Relaxed structures: I4/mmm TiGa3(101) on P4/nmm LaOF(101)

5 cells of TiGa3(101) on 3 of LaOF(101), with [1-3-1] along [10-1]; the film is strained by +1.2% and −4.2% in the plane and +1.1% along its normal. The learned potential PET-MAD placed the film on the substrate, for up to three pairs of terminations. DFT then relaxed up to 6 Å on each side of the interface, with the rest of the substrate held and the rest of the film rigid, and the same atoms of each slab alone.

The interface (36 F, 60 Ga, 36 La, 36 O and 20 Ti atoms), relaxed in r2SCAN+rVV10:
188
Lattice="0 7.0767 0 -12.1761 0 0 0 0 46.08" pbc="T T F"
O -10.146 1.323 6.653
O -6.087 1.323 6.653
O -2.029 1.323 6.653
F -12.172 4.91 6.669
F -8.113 4.91 6.669
F -4.054 4.91 6.669
La -12.173 0.354 7.335
La -8.114 0.354 7.335
La -4.055 0.354 7.335
La -10.148 3.521 7.542
La -6.089 3.521 7.542
La -2.03 3.521 7.542
O -8.116 2.499 8.293
O -4.058 2.499 8.293
O 0.001 2.499 8.293
F -10.145 6.055 8.324
F -6.087 6.055 8.324
F -2.028 6.055 8.324
F -12.173 0.146 9.896
F -8.115 0.146 9.896
F -4.056 0.146 9.896
O -10.147 3.666 9.911
O -6.088 3.666 9.911
O -2.029 3.666 9.911
La -8.117 2.652 10.646
La -4.059 2.652 10.646
La 0 2.652 10.646
La -10.15 5.861 10.865
La -6.092 5.861 10.865
La -2.033 5.861 10.865
F -10.147 1.304 11.593
F -6.088 1.304 11.593
F -2.029 1.304 11.593
O -8.117 4.842 11.593
O -4.059 4.842 11.593
O 0 4.842 11.593
F -8.117 2.468 13.255
F -4.059 2.468 13.255
F 0 2.468 13.255
O -10.147 6.006 13.255
O -6.088 6.006 13.255
O -2.029 6.006 13.255
La -8.117 4.979 13.975
La -4.059 4.979 13.975
La 0 4.979 13.975
La -10.147 1.121 14.198
La -6.088 1.121 14.198
La -2.029 1.121 14.198
O -8.117 0.093 14.918
O -4.059 0.093 14.918
O 0 0.093 14.918
F -10.147 3.632 14.918
F -6.088 3.632 14.918
F -2.029 3.632 14.918
O -10.147 1.257 16.58
O -6.088 1.257 16.58
O -2.029 1.257 16.58
F -8.117 4.796 16.58
F -4.059 4.796 16.58
F 0 4.796 16.58
La -8.117 0.23 17.3
La -4.059 0.23 17.3
La 0 0.23 17.3
La -10.147 3.449 17.523
La -6.088 3.449 17.523
La -2.029 3.449 17.523
O -8.117 2.421 18.242
O -4.059 2.421 18.242
O 0 2.421 18.242
F -10.147 5.96 18.242
F -6.088 5.96 18.242
F -2.029 5.96 18.242
F -8.117 0.047 19.905
F -4.059 0.047 19.905
F 0 0.047 19.905
O -10.147 3.585 19.905
O -6.088 3.585 19.905
O -2.029 3.585 19.905
La -12.155 2.546 20.647
La -8.138 2.53 20.63
La -4.055 2.519 20.588
La -6.092 5.756 20.838
La -2.014 5.777 20.846
La -10.141 5.818 20.882
F -10.157 1.175 21.313
F -6.072 1.149 21.463
F -2.037 1.183 21.486
O -4.041 4.729 21.529
O -8.138 4.774 21.633
O -12.157 4.806 21.667
F -8.241 1.644 23.065
F -12.076 1.706 23.095
F -4.051 2.092 23.137
F -6.22 3.372 23.331
O -5.909 6.011 23.263
O -2.166 6.125 23.306
F -1.89 3.463 23.357
O -10.129 6.12 23.372
F -10.18 3.402 23.756
La -4.044 4.674 23.794
La -6.127 1.046 24.037
La -8.124 4.773 23.957
La 0.001 4.955 23.99
La -1.999 1.169 24.089
La -10.138 1.051 24.437
O -0.127 0.071 25.273
O -7.798 6.727 25.368
O -4.341 1.065 25.693
Ga -7.718 2.314 26.484
Ga -0.611 3.061 26.622
Ga -5.595 4.38 26.684
Ga -3.159 6.86 26.677
Ga -10.316 5.614 26.794
Ti -0.297 0.287 27.106
Ti -7.637 6.161 27.118
Ti -5.033 1.795 27.314
Ti -10.037 3.217 27.558
Ti -2.824 4.498 27.572
Ga -9.723 0.672 28.145
Ga -2.366 1.921 28.235
Ga -0.016 4.852 28.343
Ga -4.9 6.27 28.413
Ga -7.303 3.564 28.527
Ga -7.043 0.909 29.02
Ga -11.926 2.201 29.123
Ga -4.626 3.655 29.229
Ga -9.395 5.156 29.216
Ga -2.044 6.46 29.204
Ga -4.219 1.054 30.112
Ga -9.137 2.466 30.122
Ga -1.807 3.82 30.101
Ga -11.501 6.719 30.095
Ga -6.657 5.359 30.186
Ti -11.196 4.076 30.95
Ti -1.444 1.251 30.98
Ti -6.337 2.667 30.982
Ti -3.876 5.5 30.958
Ti -8.74 6.961 30.957
Ga -1.102 5.725 31.846
Ga -5.971 0.107 31.86
Ga -10.857 1.487 31.853
Ga -3.533 2.902 31.856
Ga -8.423 4.324 31.865
Ga -3.227 0.301 32.723
Ga -8.098 1.716 32.723
Ga -0.792 3.132 32.723
Ga -5.662 4.547 32.723
Ga -10.533 5.962 32.723
Ga -0.481 0.513 33.601
Ga -5.352 1.929 33.601
Ga -10.222 3.344 33.601
Ga -2.916 4.759 33.601
Ga -7.787 6.175 33.601
Ti -9.888 0.743 34.467
Ti -2.582 2.159 34.467
Ti -7.453 3.574 34.467
Ti -0.147 4.989 34.467
Ti -5.018 6.405 34.467
Ga -7.123 0.973 35.32
Ga -11.994 2.389 35.32
Ga -4.688 3.804 35.32
Ga -9.559 5.219 35.32
Ga -2.253 6.635 35.32
Ga -4.375 1.2 36.21
Ga -9.246 2.615 36.21
Ga -1.94 4.03 36.21
Ga -6.811 5.446 36.21
Ga -11.681 6.861 36.21
Ga -8.954 0.013 37.007
Ga -1.649 1.428 37.007
Ga -6.519 2.843 37.007
Ga -11.389 4.259 37.007
Ga -4.084 5.674 37.007
Ti -6.189 0.248 37.965
Ti -11.06 1.664 37.965
Ti -3.754 3.079 37.965
Ti -8.624 4.495 37.965
Ti -1.319 5.91 37.965
Ga -3.547 0.6 38.885
Ga -8.417 2.015 38.885
Ga -1.111 3.431 38.885
Ga -5.982 4.846 38.885
Ga -10.852 6.261 38.885
Ga -1.107 1.015 39.53
Ga -5.977 2.431 39.53
Ga -10.847 3.846 39.53
Ga -3.542 5.261 39.53
Ga -8.412 6.677 39.53

The strained slab of I4/mmm TiGa3(101) alone (60 Ga and 20 Ti atoms), relaxed in r2SCAN+rVV10:
80
Lattice="0 7.0767 0 -12.1761 0 0 0 0 25.92" pbc="T T F"
Ga -7.765 1.412 6.509
Ga -0.461 2.827 6.508
Ga -5.333 4.242 6.509
Ga -10.2 5.657 6.508
Ga -2.894 7.072 6.508
Ti -0.259 0.268 7.34
Ti -5.13 1.684 7.34
Ti -10.001 3.098 7.34
Ti -2.695 4.514 7.34
Ti -7.565 5.929 7.34
Ga -9.664 0.537 8.091
Ga -2.358 1.952 8.091
Ga -7.228 3.367 8.093
Ga -12.099 4.783 8.09
Ga -4.793 6.199 8.09
Ga -6.951 0.757 9.059
Ga -11.823 2.174 9.059
Ga -4.517 3.589 9.059
Ga -9.387 5.004 9.059
Ga -2.081 6.419 9.059
Ga -4.154 0.944 9.944
Ga -9.024 2.359 9.944
Ga -1.719 3.775 9.944
Ga -6.589 5.19 9.944
Ga -11.46 6.605 9.944
Ti -1.374 1.158 10.836
Ti -6.244 2.573 10.836
Ti -11.114 3.989 10.836
Ti -3.809 5.404 10.836
Ti -8.679 6.819 10.836
Ga -10.763 1.38 11.696
Ga -3.458 2.795 11.696
Ga -8.328 4.211 11.696
Ga -1.022 5.626 11.696
Ga -5.893 7.042 11.696
Ga -3.149 0.194 12.579
Ga -8.02 1.609 12.579
Ga -0.714 3.025 12.579
Ga -5.585 4.44 12.579
Ga -10.455 5.855 12.579
Ga -0.403 0.406 13.457
Ga -5.274 1.822 13.457
Ga -10.144 3.237 13.457
Ga -2.839 4.652 13.457
Ga -7.709 6.068 13.457
Ti -9.81 0.636 14.323
Ti -2.505 2.052 14.323
Ti -7.375 3.467 14.323
Ti -0.069 4.883 14.323
Ti -4.94 6.298 14.323
Ga -7.046 0.866 15.177
Ga -11.916 2.282 15.177
Ga -4.611 3.697 15.177
Ga -9.481 5.112 15.177
Ga -2.175 6.528 15.177
Ga -4.298 1.093 16.066
Ga -9.168 2.508 16.066
Ga -1.862 3.924 16.066
Ga -6.733 5.339 16.066
Ga -11.603 6.754 16.066
Ga -1.571 1.321 16.863
Ga -6.441 2.736 16.863
Ga -11.312 4.152 16.863
Ga -4.006 5.567 16.863
Ga -8.876 6.982 16.863
Ti -6.111 0.141 17.821
Ti -10.982 1.557 17.821
Ti -3.676 2.972 17.821
Ti -8.547 4.388 17.821
Ti -1.241 5.803 17.821
Ga -3.469 0.493 18.742
Ga -8.339 1.908 18.742
Ga -1.034 3.324 18.742
Ga -5.904 4.739 18.742
Ga -10.774 6.154 18.742
Ga -1.029 0.908 19.386
Ga -5.899 2.324 19.386
Ga -10.77 3.739 19.386
Ga -3.464 5.154 19.386
Ga -8.334 6.57 19.386

The interface (36 F, 60 Ga, 36 La, 36 O and 20 Ti atoms), relaxed in r2SCAN+rVV10:
188
Lattice="0 7.0767 0 -12.1761 0 0 0 0 48" pbc="T T F"
O -10.146 1.323 7.365
O -6.087 1.323 7.365
O -2.029 1.323 7.365
F -12.172 4.91 7.381
F -8.113 4.91 7.381
F -4.054 4.91 7.381
La -12.173 0.354 8.047
La -8.114 0.354 8.047
La -4.055 0.354 8.047
La -10.148 3.521 8.255
La -6.089 3.521 8.255
La -2.03 3.521 8.255
O -8.116 2.499 9.005
O -4.058 2.499 9.005
O 0.001 2.499 9.005
F -10.145 6.055 9.037
F -6.087 6.055 9.037
F -2.028 6.055 9.037
F -12.173 0.146 10.609
F -8.115 0.146 10.609
F -4.056 0.146 10.609
O -10.147 3.666 10.624
O -6.088 3.666 10.624
O -2.029 3.666 10.624
La -8.117 2.652 11.359
La -4.059 2.652 11.359
La 0 2.652 11.359
La -10.15 5.861 11.578
La -6.092 5.861 11.578
La -2.033 5.861 11.578
F -10.147 1.304 12.306
F -6.088 1.304 12.306
F -2.029 1.304 12.306
O -8.117 4.842 12.306
O -4.059 4.842 12.306
O 0 4.842 12.306
F -8.117 2.468 13.968
F -4.059 2.468 13.968
F 0 2.468 13.968
O -10.147 6.006 13.968
O -6.088 6.006 13.968
O -2.029 6.006 13.968
La -8.117 4.979 14.687
La -4.059 4.979 14.687
La 0 4.979 14.687
La -10.147 1.121 14.911
La -6.088 1.121 14.911
La -2.029 1.121 14.911
O -8.117 0.093 15.63
O -4.059 0.093 15.63
O 0 0.093 15.63
F -10.147 3.632 15.63
F -6.088 3.632 15.63
F -2.029 3.632 15.63
O -10.147 1.257 17.293
O -6.088 1.257 17.293
O -2.029 1.257 17.293
F -8.117 4.796 17.293
F -4.059 4.796 17.293
F 0 4.796 17.293
La -8.117 0.23 18.012
La -4.059 0.23 18.012
La 0 0.23 18.012
La -10.147 3.449 18.236
La -6.088 3.449 18.236
La -2.029 3.449 18.236
O -8.117 2.421 18.955
O -4.059 2.421 18.955
O 0 2.421 18.955
F -10.147 5.96 18.955
F -6.088 5.96 18.955
F -2.029 5.96 18.955
F -8.117 0.047 20.617
F -4.059 0.047 20.617
F 0 0.047 20.617
O -10.147 3.585 20.617
O -6.088 3.585 20.617
O -2.029 3.585 20.617
La -8.119 2.548 21.35
La -4.062 2.542 21.329
La -12.175 2.56 21.337
La -10.141 5.779 21.575
La -6.099 5.774 21.569
La -2.031 5.779 21.559
F -10.163 1.21 22.291
F -6.076 1.197 22.291
F -2.032 1.204 22.277
O -8.105 4.734 22.331
O -4.088 4.73 22.303
O -12.167 4.771 22.31
F -0.034 2.325 23.843
F -8.079 2.263 23.87
F -4.078 2.255 23.886
O -2.093 5.94 23.897
O -10.065 5.98 23.936
O -6.116 5.999 23.968
La -4.051 4.819 24.634
La -8.137 4.876 24.688
La -0.021 4.885 24.673
La -1.98 1.02 24.835
La -10.242 1.036 24.854
La -6.067 1.04 24.866
F -10.144 3.468 25.095
F -6.12 3.495 25.234
F -2.054 3.487 25.22
O -0.025 0.002 25.365
O -4.022 7.029 25.68
O -8.117 0.177 25.764
Ga -3.667 6.725 27.533
Ga -8.143 0.631 27.621
Ga -0.513 2.029 27.817
Ga -10.337 4.921 27.791
Ga -5.262 3.372 27.873
Ga -2.942 4.226 28.344
Ga -0.981 6.673 28.343
Ga -10.31 2.487 28.378
Ga -5.699 1.046 28.497
Ga -7.936 5.349 28.572
Ti -10.223 0.005 29.339
Ti -2.863 1.537 29.281
Ti -7.703 2.823 29.308
Ti -0.425 4.29 29.339
Ti -5.347 5.632 29.356
Ga -7.422 0.251 30.324
Ga -0.108 1.68 30.303
Ga -9.86 4.496 30.302
Ga -2.583 5.968 30.281
Ga -4.949 3.068 30.362
Ga -4.655 0.466 31.084
Ga -9.542 1.895 31.055
Ga -2.222 3.336 31.09
Ga -7.105 4.695 31.122
Ga -12.013 6.151 31.087
Ga -1.936 0.72 31.989
Ga -6.8 2.113 32.012
Ga -11.677 3.554 31.989
Ga -4.36 4.969 32.005
Ga -9.248 6.365 31.991
Ti -11.317 0.931 32.835
Ti -8.894 3.748 32.845
Ti -4.012 2.346 32.852
Ti -1.584 5.181 32.868
Ti -6.446 6.582 32.869
Ga -8.548 1.159 33.733
Ga -1.242 2.574 33.733
Ga -6.112 3.989 33.733
Ga -10.983 5.405 33.733
Ga -3.677 6.82 33.733
Ga -5.797 1.374 34.61
Ga -10.667 2.79 34.61
Ga -3.362 4.205 34.61
Ga -8.232 5.62 34.61
Ga -0.926 7.036 34.61
Ga -10.356 0.171 35.488
Ga -3.051 1.587 35.488
Ga -7.921 3.002 35.488
Ga -0.616 4.417 35.488
Ga -5.486 5.833 35.488
Ti -7.593 0.413 36.326
Ti -0.287 1.829 36.326
Ti -5.158 3.244 36.326
Ti -10.028 4.66 36.326
Ti -2.722 6.075 36.326
Ga -4.813 0.644 37.232
Ga -9.683 2.059 37.232
Ga -2.378 3.475 37.232
Ga -7.248 4.89 37.232
Ga -12.119 6.305 37.232
Ga -2.03 0.831 38.086
Ga -6.901 2.246 38.086
Ga -11.771 3.662 38.086
Ga -4.465 5.077 38.086
Ga -9.336 6.492 38.086
Ga -11.473 1.053 39.036
Ga -4.167 2.468 39.036
Ga -9.038 3.883 39.036
Ga -1.732 5.299 39.036
Ga -6.603 6.714 39.036
Ti -8.73 1.317 39.8
Ti -1.425 2.732 39.8
Ti -6.295 4.148 39.8
Ti -11.166 5.563 39.8
Ti -3.86 6.978 39.8
Ga -1.195 0.164 40.659
Ga -6.066 1.579 40.659
Ga -10.936 2.995 40.659
Ga -3.631 4.41 40.659
Ga -8.501 5.825 40.659

The strained slab of I4/mmm TiGa3(101) alone (60 Ga and 20 Ti atoms), relaxed in r2SCAN+rVV10:
80
Lattice="0 7.0767 0 -12.1761 0 0 0 0 25.92" pbc="T T F"
Ga -7.956 0.645 6.499
Ga -0.651 2.061 6.499
Ga -5.519 3.475 6.499
Ga -10.388 4.889 6.5
Ga -3.083 6.305 6.5
Ga -5.537 1.082 7.149
Ga -10.408 2.496 7.149
Ga -3.101 3.912 7.149
Ga -7.97 5.328 7.149
Ga -0.666 6.744 7.149
Ti -10.23 0.01 8.074
Ti -2.925 1.425 8.074
Ti -7.795 2.841 8.073
Ti -0.488 4.257 8.073
Ti -5.359 5.672 8.074
Ga -7.46 0.245 9.03
Ga -0.155 1.661 9.03
Ga -5.025 3.076 9.03
Ga -9.895 4.491 9.031
Ga -2.59 5.906 9.031
Ga -4.715 0.464 9.829
Ga -9.586 1.879 9.829
Ga -2.28 3.295 9.829
Ga -7.15 4.71 9.829
Ga -12.021 6.126 9.829
Ga -1.977 0.701 10.713
Ga -6.848 2.116 10.713
Ga -11.718 3.531 10.713
Ga -4.412 4.947 10.713
Ga -9.283 6.362 10.713
Ti -11.369 0.919 11.586
Ti -4.064 2.334 11.586
Ti -8.934 3.749 11.586
Ti -1.628 5.165 11.586
Ti -6.499 6.58 11.586
Ga -8.595 1.153 12.46
Ga -1.289 2.568 12.46
Ga -6.16 3.983 12.46
Ga -11.03 5.399 12.46
Ga -3.724 6.814 12.46
Ga -5.844 1.368 13.337
Ga -10.714 2.784 13.337
Ga -3.409 4.199 13.337
Ga -8.279 5.614 13.337
Ga -0.974 7.03 13.337
Ga -10.404 0.165 14.215
Ga -3.098 1.581 14.215
Ga -7.968 2.996 14.215
Ga -0.663 4.411 14.215
Ga -5.533 5.827 14.215
Ti -7.64 0.407 15.053
Ti -0.335 1.823 15.053
Ti -5.205 3.238 15.053
Ti -10.075 4.653 15.053
Ti -2.77 6.069 15.053
Ga -4.86 0.638 15.959
Ga -9.731 2.053 15.959
Ga -2.425 3.469 15.959
Ga -7.295 4.884 15.959
Ga -12.166 6.299 15.959
Ga -2.077 0.825 16.813
Ga -6.948 2.24 16.813
Ga -11.818 3.655 16.813
Ga -4.513 5.071 16.813
Ga -9.383 6.486 16.813
Ga -11.52 1.046 17.763
Ga -4.215 2.462 17.763
Ga -9.085 3.877 17.763
Ga -1.78 5.293 17.763
Ga -6.65 6.708 17.763
Ti -8.778 1.311 18.527
Ti -1.472 2.726 18.527
Ti -6.342 4.142 18.527
Ti -11.213 5.557 18.527
Ti -3.907 6.972 18.527
Ga -1.243 0.158 19.387
Ga -6.113 1.573 19.387
Ga -10.983 2.989 19.387
Ga -3.678 4.404 19.387
Ga -8.548 5.819 19.387
